Relaxed structures from a DFT study of the coincidence interface of NiAl(110) with N-terminated wurtzite AlN(000-1)

They can include metastable forms and reference structures, such as a clean host or a free molecule. Learned potentials proposed many of the starting structures, and made any amorphous part.

A slab (Al74N44Ni30), relaxed in r2SCAN with the first 22 atoms held:
148
Lattice="0 8.0993 0 -11.4542 0 0 0 0 28.3865" pbc="T T F"
N -9.719 0.491 21.797
N -1.388 1.227 21.797
N -4.512 1.963 21.797
N -7.636 2.7 21.797
N -10.76 3.436 21.797
N -2.43 4.172 21.797
N -5.554 4.909 21.797
N -8.677 5.645 21.797
N -0.347 6.381 21.797
N -3.471 7.118 21.797
N -6.595 7.854 21.797
Al 0 0 22.387
Al -3.124 0.736 22.387
Al -6.248 1.473 22.387
Al -9.372 2.209 22.387
Al -1.041 2.945 22.387
Al -4.165 3.682 22.387
Al -7.289 4.418 22.387
Al -10.413 5.154 22.387
Al -2.083 5.89 22.387
Al -5.206 6.627 22.387
Al -8.33 7.363 22.387
Al -7.769 3.87 6.406
Al -7.761 7.897 6.395
Al -4.838 7.898 6.448
Ni -9.257 1.837 6.549
Ni -6.278 1.829 6.538
Al -10.647 3.87 6.487
Al -4.857 3.868 6.452
Al -2.005 3.869 6.521
Al -10.656 7.902 6.467
Al -2.008 7.899 6.521
Ni -3.39 1.833 6.626
Ni -9.236 5.89 6.631
Ni -6.296 5.885 6.611
Ni -0.623 1.84 6.653
Ni -3.404 5.877 6.696
Ni -0.605 5.885 6.731
Al -7.77 1.829 8.356
Al -10.621 1.834 8.537
Al -4.872 1.836 8.469
Ni -6.345 3.862 8.532
Al -7.763 5.887 8.475
Al -4.874 5.894 8.547
Ni -9.19 7.907 8.535
Ni -6.335 7.908 8.506
Al -2.016 1.836 8.639
Ni -3.467 3.848 8.605
Ni -9.165 3.865 8.59
Al -10.607 5.869 8.626
Ni -3.411 7.924 8.643
Ni -0.606 3.848 8.678
Al -2.02 5.887 8.681
Ni -0.561 7.912 8.66
Ni -6.409 1.849 10.306
Ni -9.076 1.798 10.392
Ni -6.377 5.924 10.438
Al -4.953 7.954 10.517
Ni -3.62 1.895 10.629
Al -10.541 3.81 10.61
Al -5.021 3.905 10.567
Al -2.12 3.865 10.634
Ni -9.062 5.842 10.564
Al -10.475 7.856 10.633
Al -7.695 7.923 10.579
Ni -0.468 1.795 10.676
Al -7.754 3.799 10.67
Ni -3.566 5.939 10.729
Al -1.955 7.928 10.659
Ni -0.53 5.828 10.757
Al -5.509 1.764 12.421
Ni -3.508 8.083 12.415
Al -10.1 1.844 12.512
Ni -0.644 3.716 12.453
Ni -3.751 3.814 12.507
Ni -7.47 5.219 12.531
Al -5.15 6.161 12.524
Ni -8.884 7.406 12.537
Al -10.44 5.629 12.6
Al -2.062 5.925 12.625
Ni -0.347 8.008 12.558
Al -2.15 1.898 12.658
N -6.172 1.556 14.212
N -9.459 2.239 14.279
N -3.081 0.824 14.356
N -1.097 2.954 14.376
N -7.327 4.505 14.369
N -5.218 6.646 14.377
N -8.355 7.47 14.434
N -0.034 0.05 14.532
N -4.162 3.752 14.459
N -10.443 5.244 14.464
N -2.081 5.939 14.516
Al -7.661 2.722 14.741
Al -6.593 7.893 14.818
Al -4.471 2.001 14.95
Al -10.786 3.456 14.894
Al -5.583 4.883 14.941
Al -8.665 5.693 14.926
Al -3.466 7.148 14.918
Al -9.735 0.494 14.953
Al -2.433 4.175 14.966
Al -0.354 6.415 15.027
Al -1.353 1.209 15.054
N -7.641 2.684 16.741
N -10.762 3.43 16.831
N -3.479 7.131 16.849
N -6.582 7.869 16.784
N -9.719 0.499 16.876
N -1.399 1.234 16.93
N -4.514 1.958 16.855
N -2.422 4.165 16.891
N -5.558 4.903 16.861
N -8.674 5.647 16.86
N -0.347 6.377 16.928
Al 0 0.042 17.429
Al -3.151 0.776 17.43
Al -6.274 1.517 17.362
Al -9.371 2.255 17.374
Al -1.043 2.999 17.431
Al -4.178 3.724 17.397
Al -7.309 4.439 17.355
Al -10.413 5.188 17.401
Al -2.106 5.935 17.408
Al -5.231 6.675 17.372
Al -8.325 7.411 17.364
N -0.011 0.065 19.343
N -3.148 0.8 19.339
N -6.272 1.537 19.297
N -9.379 2.276 19.306
N -1.049 3.013 19.341
N -4.184 3.742 19.322
N -7.307 4.467 19.298
N -10.423 5.21 19.325
N -2.109 5.958 19.331
N -5.23 6.692 19.307
N -8.336 7.425 19.305
Al -5.565 4.929 19.847
Al -8.675 5.664 19.847
Al -9.713 0.512 19.853
Al -1.393 1.248 19.867
Al -4.528 1.987 19.861
Al -7.641 2.72 19.861
Al -10.755 3.456 19.868
Al -2.438 4.195 19.863
Al -0.352 6.398 19.857
Al -3.486 7.137 19.866
Al -6.601 7.877 19.856

A slab (Al74N44Ni30), relaxed in r2SCAN with the first 22 atoms held:
148
Lattice="0 8.0993 0 -11.4542 0 0 0 0 28.3865" pbc="T T F"
N -9.719 0.491 21.797
N -1.388 1.227 21.797
N -4.512 1.963 21.797
N -7.636 2.7 21.797
N -10.76 3.436 21.797
N -2.43 4.172 21.797
N -5.554 4.909 21.797
N -8.677 5.645 21.797
N -0.347 6.381 21.797
N -3.471 7.118 21.797
N -6.595 7.854 21.797
Al 0 0 22.387
Al -3.124 0.736 22.387
Al -6.248 1.473 22.387
Al -9.372 2.209 22.387
Al -1.041 2.945 22.387
Al -4.165 3.682 22.387
Al -7.289 4.418 22.387
Al -10.413 5.154 22.387
Al -2.083 5.89 22.387
Al -5.206 6.627 22.387
Al -8.33 7.363 22.387
Al -3.843 3.927 6.401
Al -0.91 3.926 6.446
Al -3.849 7.989 6.411
Al -0.918 7.989 6.42
Al -9.53 3.928 6.517
Al -6.719 3.933 6.484
Al -9.523 7.988 6.518
Al -6.722 7.99 6.485
Ni -5.303 1.911 6.642
Ni -2.389 1.902 6.606
Ni -10.91 5.958 6.637
Ni -5.327 5.967 6.589
Ni -2.374 5.951 6.55
Ni -10.921 1.898 6.667
Ni -8.112 1.915 6.724
Ni -8.134 5.963 6.69
Al -3.851 5.96 8.419
Al -3.831 1.903 8.51
Al -0.946 1.936 8.519
Ni -5.255 3.936 8.528
Ni -2.408 3.926 8.497
Al -0.945 5.955 8.46
Ni -2.377 7.983 8.477
Al -9.533 1.91 8.649
Al -6.663 1.898 8.64
Ni -10.937 3.929 8.634
Al -6.688 5.953 8.601
Ni -10.99 7.992 8.606
Ni -5.277 7.977 8.571
Ni -8.101 3.949 8.671
Al -9.565 5.963 8.65
Ni -8.125 7.975 8.685
Ni -2.434 5.954 10.326
Al -1.077 0.004 10.542
Ni -2.391 2.011 10.487
Al -0.989 4.023 10.52
Ni -5.146 5.924 10.533
Al -3.775 7.957 10.495
Ni -5.112 1.848 10.643
Al -6.551 3.897 10.586
Al -3.759 3.952 10.561
Ni -8.052 1.893 10.714
Ni -11.023 1.971 10.659
Al -9.567 3.941 10.677
Ni -8.101 5.903 10.69
Ni -11.24 6.072 10.656
Al -6.663 7.925 10.655
Al -9.624 7.967 10.657
Ni -5.081 7.809 12.44
Ni -11.242 0.011 12.532
Ni -2.728 0.583 12.5
Al -1.017 2.25 12.514
Ni -5.011 3.781 12.506
Ni -7.884 3.945 12.485
Al -1.714 6.411 12.481
Al -6.493 1.757 12.595
Al -9.474 1.887 12.593
Al -9.938 5.845 12.589
Ni -8.228 7.681 12.562
Al -6.436 5.873 12.658
N -1.04 2.945 14.292
N -2.038 5.928 14.282
N -5.306 6.67 14.29
N -3.139 0.76 14.425
N -4.206 3.746 14.351
N -7.309 4.531 14.411
N -10.367 5.248 14.373
N -11.444 0.048 14.537
N -6.292 1.574 14.477
N -9.415 2.262 14.455
N -8.339 7.442 14.537
Al -2.443 4.16 14.783
Al -3.5 7.095 14.823
Al -4.495 1.987 14.876
Al -10.773 3.48 14.89
Al -9.722 0.493 15.011
Al -1.398 1.188 14.965
Al -7.667 2.77 14.963
Al -5.531 4.895 14.961
Al -8.651 5.689 15.026
Al -0.317 6.397 14.957
Al -6.607 7.9 14.959
N -4.506 1.959 16.832
N -10.775 3.451 16.826
N -2.421 4.163 16.763
N -3.477 7.082 16.788
N -9.714 0.498 16.926
N -1.393 1.227 16.876
N -7.649 2.717 16.878
N -5.553 4.909 16.864
N -8.677 5.645 16.92
N -0.35 6.363 16.87
N -6.575 7.855 16.882
Al -0.016 0.036 17.399
Al -3.147 0.755 17.357
Al -6.25 1.526 17.386
Al -9.398 2.267 17.408
Al -1.064 2.992 17.38
Al -4.156 3.712 17.361
Al -7.294 4.462 17.43
Al -10.431 5.191 17.423
Al -2.104 5.909 17.367
Al -5.206 6.666 17.402
Al -8.328 7.417 17.422
N -0.023 0.058 19.326
N -3.145 0.785 19.3
N -6.262 1.54 19.318
N -9.395 2.283 19.33
N -1.062 3.012 19.31
N -4.171 3.74 19.299
N -7.297 4.481 19.34
N -10.432 5.215 19.335
N -2.105 5.944 19.301
N -5.215 6.685 19.322
N -8.34 7.428 19.34
Al -1.401 1.246 19.847
Al -4.512 1.981 19.848
Al -9.727 0.514 19.855
Al -7.641 2.719 19.863
Al -10.773 3.458 19.87
Al -2.436 4.191 19.861
Al -5.546 4.924 19.86
Al -8.68 5.667 19.865
Al -0.36 6.4 19.858
Al -3.472 7.134 19.86
Al -6.592 7.877 19.86

A slab (Al76N44Ni32), relaxed in r2SCAN with the first 22 atoms held:
152
Lattice="0 8.0993 0 -11.4542 0 0 0 0 28.3865" pbc="T T F"
N -9.719 0.491 21.797
N -1.388 1.227 21.797
N -4.512 1.963 21.797
N -7.636 2.7 21.797
N -10.76 3.436 21.797
N -2.43 4.172 21.797
N -5.554 4.909 21.797
N -8.677 5.645 21.797
N -0.347 6.381 21.797
N -3.471 7.118 21.797
N -6.595 7.854 21.797
Al 0 0 22.387
Al -3.124 0.736 22.387
Al -6.248 1.473 22.387
Al -9.372 2.209 22.387
Al -1.041 2.945 22.387
Al -4.165 3.682 22.387
Al -7.289 4.418 22.387
Al -10.413 5.154 22.387
Al -2.083 5.89 22.387
Al -5.206 6.627 22.387
Al -8.33 7.363 22.387
Al -7.408 3.848 6.22
Al -4.475 3.846 6.219
Al -1.608 3.84 6.215
Al -10.264 3.85 6.223
Al -10.27 7.875 6.241
Al -7.399 7.878 6.244
Al -4.474 7.873 6.246
Al -1.613 7.877 6.248
Ni -8.878 1.814 6.387
Ni -5.94 1.812 6.38
Ni -3.017 1.804 6.377
Ni -0.192 1.81 6.399
Ni -5.935 5.864 6.434
Ni -8.871 5.869 6.454
Ni -3.001 5.853 6.462
Ni -0.223 5.861 6.495
Al -7.425 1.808 8.252
Al -4.479 1.803 8.268
Al -1.587 1.803 8.329
Ni -5.936 3.84 8.266
Ni -2.995 3.803 8.308
Ni -8.883 3.863 8.329
Al -7.395 5.867 8.327
Al -4.473 5.872 8.333
Ni -5.94 7.884 8.324
Al -10.247 1.814 8.374
Ni -0.219 3.83 8.391
Al -10.27 5.866 8.443
Ni -8.888 7.883 8.356
Ni -2.992 7.894 8.374
Ni -0.2 7.887 8.45
Al -1.633 5.868 8.454
Ni -6.014 1.798 10.195
Al -7.377 3.829 10.199
Al -4.487 3.848 10.187
Ni -2.984 1.854 10.293
Al -7.44 7.858 10.256
Al -4.451 7.908 10.277
Ni -8.784 1.786 10.404
Al -10.246 3.839 10.397
Al -1.694 3.898 10.41
Ni -5.924 5.857 10.351
Ni -0.171 1.819 10.47
Ni -8.799 5.829 10.467
Ni -3.121 5.903 10.527
Al -10.217 7.87 10.491
Al -1.61 7.911 10.477
Ni -0.249 5.887 10.595
Al -4.569 1.81 12.041
Ni -5.931 3.822 12.031
Ni -6.012 7.843 12.021
Ni -8.621 3.756 12.149
Ni -0.26 3.838 12.27
Ni -3.445 3.901 12.33
Ni -3.073 0.072 12.376
Al -7.191 1.716 12.403
Al -1.675 2.024 12.447
Ni -8.639 7.715 12.409
Al -10.051 1.85 12.494
Al -7.318 5.706 12.479
Al -10.247 5.767 12.547
Al -1.774 5.944 12.549
Al -4.594 6.062 12.475
Ni -0.137 8.015 12.483
N -6.335 1.595 14.322
N -1.066 2.924 14.282
N -5.158 6.621 14.335
N -3.14 0.772 14.412
N -9.454 2.261 14.366
N -4.14 3.728 14.373
N -7.331 4.597 14.352
N -10.414 5.262 14.438
N -8.358 7.439 14.448
N -0.021 0.05 14.508
N -2.026 5.914 14.46
Al -6.588 7.879 14.828
Al -4.527 1.981 14.898
Al -7.7 2.806 14.886
Al -10.796 3.472 14.886
Al -2.409 4.147 14.894
Al -5.539 4.885 14.912
Al -3.431 7.118 14.923
Al -9.731 0.493 14.953
Al -1.39 1.19 14.988
Al -8.695 5.712 15.013
Al -0.327 6.419 15.016
N -4.526 1.958 16.824
N -7.656 2.725 16.811
N -10.778 3.447 16.827
N -2.417 4.153 16.841
N -5.551 4.894 16.836
N -6.576 7.853 16.794
N -9.713 0.501 16.883
N -1.397 1.231 16.89
N -8.676 5.651 16.905
N -0.341 6.379 16.92
N -3.464 7.103 16.851
Al -0.006 0.048 17.417
Al -3.151 0.771 17.39
Al -6.274 1.517 17.354
Al -9.395 2.266 17.385
Al -1.053 2.988 17.414
Al -4.168 3.713 17.377
Al -7.293 4.462 17.405
Al -10.425 5.191 17.423
Al -2.095 5.915 17.4
Al -5.216 6.663 17.372
Al -8.323 7.423 17.391
N -0.016 0.066 19.335
N -3.149 0.798 19.315
N -6.271 1.536 19.292
N -9.387 2.28 19.312
N -1.055 3.009 19.329
N -4.18 3.74 19.307
N -7.298 4.477 19.321
N -10.426 5.212 19.336
N -2.105 5.948 19.324
N -5.226 6.687 19.304
N -8.337 7.431 19.317
Al -9.719 0.516 19.857
Al -1.399 1.247 19.862
Al -4.525 1.984 19.855
Al -7.641 2.72 19.861
Al -10.763 3.456 19.874
Al -2.437 4.191 19.865
Al -5.554 4.928 19.858
Al -8.676 5.669 19.859
Al -0.355 6.401 19.86
Al -3.48 7.136 19.857
Al -6.595 7.877 19.858

A slab (Al82N44Ni38), relaxed in r2SCAN with the first 22 atoms held:
164
Lattice="0 8.0993 0 -11.4542 0 0 0 0 28.3865" pbc="T T F"
N -9.719 0.491 21.797
N -1.388 1.227 21.797
N -4.512 1.963 21.797
N -7.636 2.7 21.797
N -10.76 3.436 21.797
N -2.43 4.172 21.797
N -5.554 4.909 21.797
N -8.677 5.645 21.797
N -0.347 6.381 21.797
N -3.471 7.118 21.797
N -6.595 7.854 21.797
Al 0 0 22.387
Al -3.124 0.736 22.387
Al -6.248 1.473 22.387
Al -9.372 2.209 22.387
Al -1.041 2.945 22.387
Al -4.165 3.682 22.387
Al -7.289 4.418 22.387
Al -10.413 5.154 22.387
Al -2.083 5.89 22.387
Al -5.206 6.627 22.387
Al -8.33 7.363 22.387
Al -9.353 3.819 4.408
Al -6.468 3.823 4.409
Al -3.613 3.817 4.398
Al -0.772 3.822 4.402
Al -9.372 7.866 4.407
Al -6.468 7.861 4.407
Al -3.592 7.865 4.397
Al -0.769 7.862 4.407
Ni -10.824 1.796 4.589
Ni -7.92 1.79 4.574
Ni -5.012 1.789 4.575
Ni -2.175 1.793 4.591
Ni -10.793 5.838 4.593
Ni -7.919 5.845 4.597
Ni -5.022 5.845 4.597
Ni -2.196 5.839 4.592
Al -9.385 1.794 6.476
Al -6.459 1.795 6.461
Al -3.579 1.789 6.515
Al -0.785 1.792 6.541
Ni -10.818 3.83 6.509
Ni -7.909 3.809 6.518
Ni -5.014 3.804 6.541
Ni -2.199 3.824 6.53
Al -9.354 5.843 6.505
Al -6.466 5.837 6.496
Al -3.612 5.839 6.533
Al -0.772 5.844 6.518
Ni -10.826 7.868 6.54
Ni -7.915 7.881 6.482
Ni -5.001 7.864 6.499
Ni -2.186 7.85 6.569
Ni -7.922 1.776 8.41
Ni -10.838 1.818 8.541
Ni -5.002 1.779 8.457
Al -9.346 3.806 8.49
Al -6.488 3.832 8.535
Ni -10.81 5.827 8.533
Ni -7.886 5.861 8.505
Al -9.364 7.847 8.479
Al -6.439 7.869 8.469
Al -3.639 3.835 8.591
Al -0.797 3.818 8.559
Ni -5.043 5.845 8.552
Ni -2.186 5.859 8.571
Al -3.596 7.881 8.598
Al -0.744 7.871 8.613
Ni -2.185 1.795 8.659
Al -9.359 1.678 10.425
Al -6.487 1.801 10.353
Ni -7.883 7.884 10.405
Ni -10.742 3.769 10.484
Al -9.286 5.736 10.489
Al -3.682 1.906 10.612
Ni -7.995 3.716 10.582
Ni -2.264 3.886 10.609
Al -0.736 5.751 10.645
Al -3.627 5.921 10.592
Al -6.518 5.951 10.578
Ni -10.653 7.726 10.617
Ni -5.052 7.964 10.583
Al -0.743 1.844 10.741
Ni -5.207 3.926 10.68
Ni -2.088 7.92 10.702
Ni -7.834 1.693 12.239
Ni -5.428 1.9 12.416
Ni -0.814 3.521 12.546
Ni -10.6 5.51 12.48
Ni -5.051 6.161 12.49
Al -8.846 7.431 12.458
Al -3.536 0.131 12.588
Al -9.73 3.146 12.555
Al -3.817 3.96 12.604
Al -6.787 4.123 12.553
Ni -2.205 5.949 12.554
Al -0.466 7.742 12.558
N -6.249 1.554 14.307
N -9.416 2.354 14.331
N -8.398 7.455 14.301
N -0.071 0.069 14.359
N -3.163 0.716 14.38
N -7.258 4.467 14.368
N -5.208 6.667 14.428
N -1.057 3.015 14.46
N -4.104 3.728 14.474
N -10.414 5.245 14.472
N -2.089 5.952 14.552
Al -6.588 7.882 14.796
Al -9.779 0.575 14.878
Al -1.434 1.269 14.903
Al -4.503 1.956 14.906
Al -7.629 2.71 14.9
Al -8.666 5.668 14.89
Al -10.814 3.502 14.987
Al -2.376 4.197 15.006
Al -5.513 4.929 14.952
Al -0.349 6.393 14.975
Al -3.479 7.079 15.022
N -9.73 0.511 16.8
N -1.401 1.225 16.847
N -4.511 1.954 16.843
N -7.639 2.696 16.824
N -8.653 5.652 16.826
N -6.61 7.862 16.781
N -10.752 3.442 16.893
N -2.418 4.168 16.926
N -5.549 4.897 16.869
N -0.333 6.394 16.897
N -3.483 7.115 16.921
Al -0.015 0.057 17.396
Al -3.139 0.779 17.412
Al -6.26 1.505 17.366
Al -9.377 2.254 17.395
Al -1.049 2.978 17.414
Al -4.172 3.713 17.403
Al -7.296 4.455 17.386
Al -10.403 5.21 17.396
Al -2.086 5.936 17.418
Al -5.245 6.674 17.384
Al -8.34 7.418 17.356
N -0.01 0.071 19.32
N -3.14 0.805 19.332
N -6.266 1.532 19.303
N -9.38 2.266 19.316
N -1.05 3.003 19.336
N -4.186 3.741 19.329
N -7.309 4.476 19.313
N -10.418 5.22 19.323
N -2.095 5.957 19.341
N -5.239 6.693 19.317
N -8.349 7.43 19.295
Al -9.72 0.512 19.862
Al -1.392 1.248 19.868
Al -4.522 1.984 19.861
Al -7.637 2.718 19.858
Al -10.758 3.458 19.857
Al -2.434 4.192 19.856
Al -5.562 4.93 19.855
Al -8.677 5.67 19.856
Al -0.346 6.405 19.856
Al -3.483 7.139 19.852
Al -6.606 7.878 19.857

A slab (Al82N44Ni38), relaxed in r2SCAN with the first 22 atoms held:
164
Lattice="0 8.0993 0 -11.4542 0 0 0 0 28.3865" pbc="T T F"
N -4.859 0.245 21.797
N -7.983 0.982 21.797
N -11.107 1.718 21.797
N -2.777 2.454 21.797
N -5.901 3.191 21.797
N -9.024 3.927 21.797
N -0.694 4.663 21.797
N -3.818 5.4 21.797
N -6.942 6.136 21.797
N -10.066 6.872 21.797
N -1.735 7.608 21.797
Al 0 0 22.387
Al -3.124 0.736 22.387
Al -6.248 1.473 22.387
Al -9.372 2.209 22.387
Al -1.041 2.945 22.387
Al -4.165 3.682 22.387
Al -7.289 4.418 22.387
Al -10.413 5.154 22.387
Al -2.083 5.89 22.387
Al -5.206 6.627 22.387
Al -8.33 7.363 22.387
Al -8.957 3.347 4.4
Al -3.188 3.347 4.403
Al -6.078 3.35 4.41
Al -0.336 3.351 4.405
Al -8.951 7.392 4.393
Al -6.068 7.388 4.41
Al -3.193 7.39 4.405
Al -0.344 7.387 4.401
Ni -10.393 1.318 4.581
Ni -7.533 1.319 4.57
Ni -4.619 1.321 4.571
Ni -1.739 1.32 4.583
Ni -10.371 5.37 4.602
Ni -7.522 5.369 4.597
Ni -4.624 5.367 4.602
Ni -1.767 5.371 4.607
Al -8.974 1.325 6.488
Al -6.079 1.319 6.462
Al -3.168 1.314 6.481
Al -0.335 1.32 6.538
Ni -7.54 3.348 6.512
Ni -4.623 3.332 6.492
Ni -1.748 3.346 6.526
Al -8.945 5.371 6.521
Al -6.073 5.372 6.502
Al -3.203 5.368 6.526
Al -0.337 5.365 6.537
Ni -10.383 7.391 6.518
Ni -7.529 7.408 6.497
Ni -4.614 7.402 6.521
Ni -1.749 7.376 6.539
Ni -10.382 3.359 6.563
Ni -7.564 1.321 8.442
Ni -4.604 1.324 8.427
Al -6.112 3.341 8.47
Al -3.193 3.354 8.504
Ni -7.517 5.37 8.533
Al -8.93 7.373 8.528
Al -6.055 7.379 8.482
Ni -10.358 1.328 8.589
Ni -1.751 1.291 8.554
Al -8.95 3.334 8.592
Al -0.358 3.339 8.603
Ni -10.351 5.348 8.576
Ni -4.653 5.359 8.553
Ni -1.765 5.373 8.559
Al -3.193 7.398 8.556
Al -0.321 7.385 8.574
Al -6.086 1.309 10.324
Ni -4.697 3.307 10.413
Al -3.202 1.392 10.51
Ni -7.4 7.341 10.476
Al -8.906 1.14 10.612
Al -0.341 1.325 10.603
Ni -7.522 3.219 10.581
Ni -1.92 3.467 10.63
Al -6.08 5.249 10.579
Al -0.338 5.358 10.606
Al -3.264 5.48 10.561
Ni -10.295 7.298 10.563
Ni -4.661 7.441 10.591
Ni -10.376 3.254 10.694
Al -8.887 5.336 10.655
Ni -1.721 7.463 10.655
Ni -4.835 1.361 12.254
Ni -7.186 1.117 12.373
Al -0.593 3.382 12.541
Al -3.674 3.641 12.453
Ni -7.504 4.784 12.537
Ni -1.87 5.621 12.505
Al -9.016 2.824 12.608
Ni -10.341 5.144 12.58
Al -5.961 7.017 12.566
Ni -8.563 7.143 12.562
Al -0.042 7.381 12.572
Al -3.1 7.831 12.565
N -3.085 0.573 14.34
N -6.229 1.413 14.283
N -0.976 2.876 14.341
N -4.094 3.605 14.301
N -5.257 6.597 14.335
N -9.345 2.23 14.395
N -11.446 8.015 14.371
N -7.286 4.374 14.473
N -2.075 5.807 14.498
N -8.34 7.319 14.515
N -10.411 5.095 14.579
Al -5.901 3.172 14.806
Al -4.882 0.241 14.91
Al -7.98 0.987 14.89
Al -11.069 1.682 14.891
Al -2.725 2.369 14.863
Al -3.841 5.394 14.879
Al -9.016 3.967 15.037
Al -0.695 4.648 14.989
Al -6.984 6.117 14.972
Al -10.054 6.848 14.976
Al -1.703 7.544 14.999
N -4.859 0.25 16.829
N -7.977 1.004 16.841
N -11.1 1.708 16.828
N -2.765 2.434 16.79
N -5.878 3.182 16.789
N -3.844 5.401 16.821
N -9.017 3.932 16.933
N -0.711 4.645 16.905
N -6.938 6.144 16.89
N -10.08 6.888 16.908
N -1.732 7.609 16.892
Al -3.119 0.695 17.394
Al -6.235 1.445 17.375
Al -9.357 2.164 17.405
Al -1.028 2.883 17.395
Al -4.15 3.631 17.354
Al -7.249 4.368 17.386
Al -10.41 5.119 17.412
Al -2.092 5.836 17.392
Al -5.199 6.591 17.397
Al -8.319 7.339 17.388
Al -11.44 8.065 17.428
N -3.114 0.679 19.314
N -6.228 1.414 19.308
N -9.36 2.14 19.328
N -1.03 2.872 19.318
N -4.143 3.616 19.294
N -7.256 4.349 19.32
N -10.4 5.093 19.338
N -2.077 5.828 19.32
N -5.184 6.57 19.32
N -8.311 7.306 19.322
N -11.444 8.043 19.34
Al -9.014 3.906 19.848
Al -4.857 0.228 19.861
Al -7.975 0.962 19.859
Al -11.103 1.698 19.873
Al -2.774 2.434 19.863
Al -5.887 3.168 19.858
Al -0.694 4.641 19.853
Al -3.816 5.375 19.858
Al -6.935 6.115 19.85
Al -10.058 6.854 19.858
Al -1.737 7.587 19.859

A slab (Al73N44Ni29), relaxed in r2SCAN with the first 22 atoms held:
146
Lattice="0 8.0993 0 -11.4542 0 0 0 0 28.3865" pbc="T T F"
N -9.719 0.491 21.797
N -1.388 1.227 21.797
N -4.512 1.963 21.797
N -7.636 2.7 21.797
N -10.76 3.436 21.797
N -2.43 4.172 21.797
N -5.554 4.909 21.797
N -8.677 5.645 21.797
N -0.347 6.381 21.797
N -3.471 7.118 21.797
N -6.595 7.854 21.797
Al 0 0 22.387
Al -3.124 0.736 22.387
Al -6.248 1.473 22.387
Al -9.372 2.209 22.387
Al -1.041 2.945 22.387
Al -4.165 3.682 22.387
Al -7.289 4.418 22.387
Al -10.413 5.154 22.387
Al -2.083 5.89 22.387
Al -5.206 6.627 22.387
Al -8.33 7.363 22.387
Al -6.976 0.344 6.512
Al -4.058 0.341 6.47
Al -6.964 4.378 6.509
Al -4.051 4.384 6.473
Al -9.802 0.341 6.564
Al -1.172 0.338 6.555
Al -9.824 4.382 6.57
Al -1.165 4.384 6.584
Ni -5.544 6.412 6.626
Ni -8.416 2.368 6.737
Ni -5.516 2.362 6.654
Ni -2.586 2.36 6.689
Ni -11.199 6.416 6.746
Ni -8.424 6.408 6.697
Ni -2.586 6.409 6.664
Ni -11.197 2.358 6.782
Al -4.053 2.359 8.526
Al -6.979 6.408 8.549
Al -4.082 6.418 8.475
Ni -5.505 0.346 8.585
Ni -2.642 0.336 8.619
Al -6.933 2.353 8.581
Ni -5.491 4.378 8.588
Al -1.185 6.409 8.634
Ni -11.217 0.348 8.703
Ni -8.394 0.334 8.713
Al -9.771 2.358 8.738
Al -1.198 2.378 8.664
Ni -8.377 4.374 8.656
Ni -2.655 4.387 8.654
Al -9.81 6.403 8.702
Ni -11.179 4.383 8.789
Ni -5.509 6.414 10.376
Ni -5.43 2.357 10.477
Ni -2.745 6.428 10.476
Al -1.294 0.368 10.644
Ni -2.73 2.383 10.584
Al -6.847 4.43 10.607
Al -6.919 0.243 10.657
Al -9.774 0.292 10.738
Al -4.154 0.328 10.687
Ni -8.139 2.324 10.745
Al -1.246 4.425 10.674
Al -4.089 4.483 10.723
Ni -8.371 6.344 10.672
Ni -11.228 2.36 10.771
Al -9.748 4.358 10.801
Ni -11.292 6.424 10.788
Ni -4.45 6.703 12.458
Ni -11.393 0.253 12.564
Ni -2.832 0.745 12.591
Al -9.602 2.217 12.584
Al -6.376 2.29 12.58
Al -1.268 2.529 12.591
Ni -4.021 3.071 12.555
Ni -8.014 4.209 12.578
Al -1.853 6.552 12.603
Al -9.627 6.499 12.87
N -6.329 1.556 14.326
N -5.19 6.69 14.297
N -8.455 7.352 14.33
N -9.434 2.278 14.449
N -1.044 3.012 14.403
N -4.178 3.706 14.383
N -7.327 4.46 14.426
N -10.353 5.31 14.391
N -2.024 5.963 14.387
N -0.007 0.073 14.548
N -3.116 0.802 14.53
Al -6.643 7.831 14.729
Al -5.552 4.928 14.8
Al -4.533 1.956 14.921
Al -10.771 3.546 14.917
Al -2.446 4.199 14.875
Al -3.479 7.137 14.912
Al -9.726 0.499 14.982
Al -1.38 1.24 15.008
Al -7.677 2.733 14.978
Al -0.306 6.412 15.004
Al -8.621 5.637 15.057
N -10.763 3.465 16.849
N -2.432 4.179 16.825
N -5.554 4.907 16.799
N -6.609 7.847 16.752
N -9.703 0.496 16.899
N -1.381 1.243 16.918
N -4.537 1.954 16.852
N -7.646 2.691 16.878
N -8.66 5.638 16.936
N -0.343 6.376 16.911
N -3.469 7.103 16.851
Al -5.231 6.665 17.335
Al -0.005 0.049 17.414
Al -3.146 0.774 17.375
Al -6.27 1.485 17.374
Al -9.395 2.264 17.41
Al -1.058 3.01 17.4
Al -4.186 3.725 17.351
Al -7.267 4.448 17.405
Al -10.419 5.202 17.438
Al -2.104 5.927 17.402
Al -8.318 7.415 17.404
N -0.013 0.064 19.338
N -3.146 0.799 19.315
N -6.268 1.522 19.309
N -9.393 2.279 19.331
N -1.058 3.02 19.327
N -4.182 3.744 19.301
N -7.291 4.472 19.329
N -10.426 5.218 19.348
N -2.105 5.952 19.328
N -5.231 6.689 19.292
N -8.335 7.429 19.329
Al -1.399 1.251 19.846
Al -4.521 1.984 19.842
Al -5.55 4.931 19.85
Al -3.486 7.14 19.844
Al -9.72 0.512 19.858
Al -7.638 2.714 19.855
Al -10.769 3.46 19.871
Al -2.443 4.194 19.857
Al -8.671 5.664 19.855
Al -0.357 6.404 19.861
Al -6.593 7.87 19.862
